Relaxed crystal structures

BaHgTe2 (I-42d), relaxed in r2SCAN+rVV10:
{"group": "I-42d", "cell": {"a": 8.292, "c": 8.527}, "sites": [["Ba", "4a", 0, 0, 0], ["Hg", "4b", 0, 0, 0.5], ["Te", "8d", 0.3079, 0.25, 0.125]]}

HgZnTe2 (Pna21), relaxed in r2SCAN+rVV10:
{"group": "Pna2_1", "cell": {"a": 7.675, "b": 8.883, "c": 7.317}, "sites": [["Zn", "4a", 0.0793, 0.1255, 0], ["Hg", "4a", 0.413, 0.1245, 0.5035], ["Te", "4a", 0.4054, 0.136, 0.8888], ["Te", "4a", 0.0714, 0.1138, 0.3604]]}

HgZnTe2 (Ibam), relaxed in r2SCAN+rVV10:
{"group": "Ibam", "cell": {"a": 7.132, "b": 9.606, "c": 6.97}, "sites": [["Hg", "4c", 0, 0, 0], ["Zn", "4b", 0.5, 0, 0.25], ["Te", "8j", 0.1908, 0.3432, 0]]}
